Relaxed point defects in Co3InSnS2 (R-3m)

Each is one defect in a periodic cell, named by the atoms that it adds and removes. Nearby atoms may have rearranged, and its site needn't be the most stable one. Unless it was free, the lattice is the bulk crystal's, which may come from another functional.

Fe in place of one Co atom (Co23FeIn8S16Sn8, charge +1, atomic moments summing to 2 μB), loosely relaxed in r2SCAN:
56
Lattice="-5.2516 -9.096 0 -10.5032 0 0 -5.2516 -3.032 -9.0184" pbc="T T T"
In -20.994 -12.121 -9.011
In -15.773 -12.122 -9.009
In -18.371 -7.61 -8.98
In -13.127 -7.581 -9.012
S -18.383 -10.611 -8.291
S -13.13 -10.612 -8.293
S -15.754 -6.066 -8.286
S -10.504 -6.067 -8.287
Co -17.069 -11.37 -6.769
Co -14.444 -11.371 -6.77
Co -11.817 -11.369 -6.77
Co -9.193 -11.369 -6.769
Sn -15.756 -9.098 -6.769
Co -13.131 -9.097 -6.766
Sn -10.504 -9.096 -6.763
Co -7.879 -9.097 -6.766
Co -14.443 -6.824 -6.762
Co -11.817 -6.823 -6.762
Co -9.191 -6.824 -6.763
Co -6.565 -6.825 -6.762
Sn -13.13 -4.549 -6.788
Co -10.505 -4.549 -6.766
Co -5.253 -4.549 -6.766
Sn -7.879 -4.549 -6.743
S -13.131 -7.581 -5.239
S -7.878 -7.582 -5.241
S -10.505 -3.03 -5.245
S -5.256 -3.031 -5.245
In -7.89 -10.583 -4.552
In -13.134 -10.612 -4.521
In -10.488 -6.071 -4.523
In -5.267 -6.072 -4.521
S -15.76 -9.102 -3.772
S -10.503 -9.1 -3.78
S -13.119 -4.581 -3.818
S -7.879 -4.556 -3.782
Co -14.438 -9.84 -2.255
Co -11.827 -9.837 -2.26
Sn -13.133 -7.564 -2.253
Co -10.505 -7.581 -2.257
Sn -7.876 -7.597 -2.259
Co -5.253 -7.581 -2.257
Co -11.807 -5.282 -2.262
Co -9.182 -5.325 -2.255
Co -6.571 -5.321 -2.259
Co -3.944 -5.26 -2.252
Co -7.879 -3.033 -2.257
Sn -5.339 -3.026 -2.269
Fe -2.627 -3.032 -2.257
Co -11.814 -0.805 -2.261
Co -3.95 -0.783 -2.252
Sn -10.418 -3.039 -2.245
S -10.506 -6.061 -0.734
S -5.249 -6.059 -0.742
S -7.878 -1.509 -0.732
S -2.639 -1.484 -0.696

Fe in place of one Co atom (Co23FeIn8S16Sn8, atomic moments summing to 0.9 μB), loosely relaxed in r2SCAN:
56
Lattice="-5.2516 -9.096 0 -10.5032 0 0 -5.2516 -3.032 -9.0184" pbc="T T T"
In -13.13 -7.579 -9.016
In -7.88 -7.596 -8.994
S -18.381 -10.611 -8.293
S -13.131 -10.611 -8.289
S -15.754 -6.068 -8.286
S -10.505 -6.066 -8.287
Co -17.067 -11.37 -6.772
Co -14.442 -11.369 -6.767
Co -11.818 -11.369 -6.768
Co -9.193 -11.37 -6.771
Sn -15.757 -9.097 -6.765
Co -13.13 -9.097 -6.766
Sn -10.504 -9.097 -6.767
Co -7.879 -9.097 -6.766
Co -14.443 -6.824 -6.763
Co -11.819 -6.824 -6.765
Co -9.194 -6.823 -6.76
Co -6.565 -6.824 -6.761
Sn -13.13 -4.55 -6.763
Co -10.505 -4.549 -6.766
Sn -7.879 -4.548 -6.769
Co -5.253 -4.549 -6.766
S -13.13 -7.582 -5.243
S -7.88 -7.583 -5.24
S -10.504 -3.031 -5.246
S -5.255 -3.03 -5.246
In -18.38 -10.598 -4.538
In -15.759 -6.073 -4.512
In -10.503 -6.071 -4.511
In -7.879 -1.518 -4.516
S -15.757 -9.103 -3.778
S -10.501 -9.102 -3.778
S -13.131 -4.561 -3.803
S -7.879 -4.556 -3.779
Co -14.436 -9.844 -2.259
Co -11.822 -9.847 -2.262
Sn -13.13 -7.564 -2.273
Co -10.505 -7.581 -2.257
Co -5.253 -7.581 -2.257
Co -11.813 -5.282 -2.263
Co -9.187 -5.314 -2.252
Co -6.573 -5.317 -2.255
Co -3.946 -5.288 -2.264
Sn -10.457 -3.031 -2.255
Co -7.879 -3.033 -2.257
Sn -5.301 -3.034 -2.259
Fe -2.627 -3.032 -2.257
Co -3.945 -0.783 -2.251
Sn -7.879 -7.597 -2.241
Co -11.811 -0.777 -2.25
S -10.508 -6.059 -0.736
S -5.252 -6.058 -0.735
S -7.878 -1.51 -0.734
S -2.626 -1.504 -0.71
In -10.506 -9.09 -0.003
In -5.25 -9.088 -0.001

One S vacancy (Co36In12S23Sn12, net moment 4 μB), relaxed in r2SCAN:
83
Lattice="-10.5032 0 0 5.2516 -9.096 0 -15.7547 9.096 13.5276" pbc="T T T"
In -7.876 -4.547 0.004
In -2.627 -4.547 0.004
In -5.252 -0.002 0.004
S -2.636 -7.586 0.711
S 2.636 -7.586 0.711
S 0 -3.02 0.711
S -5.252 -3.032 0.753
Co -10.503 -1.407 2.239
Co -11.721 0.703 2.239
Co -9.285 0.703 2.239
Co -7.861 -6.075 2.256
Co -2.642 -6.075 2.256
Sn 0 -6.064 2.265
Co -9.191 -3.771 2.256
Co -6.567 -3.791 2.277
Co -3.937 -3.791 2.277
Co -1.312 -3.771 2.256
Co -5.252 -1.514 2.277
Co -6.582 0.749 2.256
Co -3.922 0.749 2.256
Sn -5.252 -6.051 2.383
Sn -7.866 -1.523 2.383
Sn -2.637 -1.523 2.383
S -7.899 -4.56 3.774
S -2.604 -4.56 3.774
S -5.252 0.025 3.774
In -10.503 -2.964 4.507
In -5.252 -3.032 4.52
In -13.07 1.482 4.507
In -7.936 1.482 4.507
S -13.129 -1.516 5.246
S -7.878 -1.516 5.246
S -15.755 3.032 5.227
S -10.503 3.032 5.246
Co -10.503 -4.547 6.749
Co -14.441 2.274 6.749
Co -6.565 2.274 6.749
Sn -7.882 -4.551 6.755
Sn -2.621 -4.551 6.755
Co -5.252 -4.547 6.76
Co -11.815 -2.273 6.758
Co -9.192 -2.273 6.758
Co -6.564 -2.274 6.76
Co -3.94 -2.274 6.76
Co -13.128 0.001 6.758
Co -7.879 0.001 6.758
Sn -5.252 0.006 6.755
Co -11.816 2.272 6.758
Co -9.19 2.272 6.758
Sn -10.503 0 6.925
S -10.503 -3.042 8.274
S -5.252 -3.032 8.282
S -13.138 1.521 8.274
S -7.869 1.521 8.274
In -13.147 -1.526 9.018
In -7.86 -1.526 9.018
In -15.755 3.032 9.013
In -10.503 3.052 9.018
S -15.755 0.001 9.747
S -10.503 0 9.735
S -18.38 4.547 9.747
S -13.13 4.547 9.747
Co -11.825 -0.763 11.242
Co -9.181 -0.763 11.242
Co -10.503 1.526 11.242
Co -17.067 -0.758 11.271
Co -14.443 -0.758 11.271
Sn -18.377 1.518 11.319
Co -15.755 1.518 11.268
Sn -13.133 1.518 11.319
Co -19.693 3.791 11.271
Co -17.066 3.789 11.268
Co -14.444 3.789 11.268
Co -11.816 3.791 11.271
Sn -21.006 6.064 11.302
Co -18.381 6.064 11.271
Sn -15.755 6.06 11.319
Co -13.128 6.064 11.271
S -21.006 3.025 12.785
S -15.755 3.032 12.789
S -23.638 7.583 12.785
S -18.375 7.583 12.785
In -10.503 0 13.451
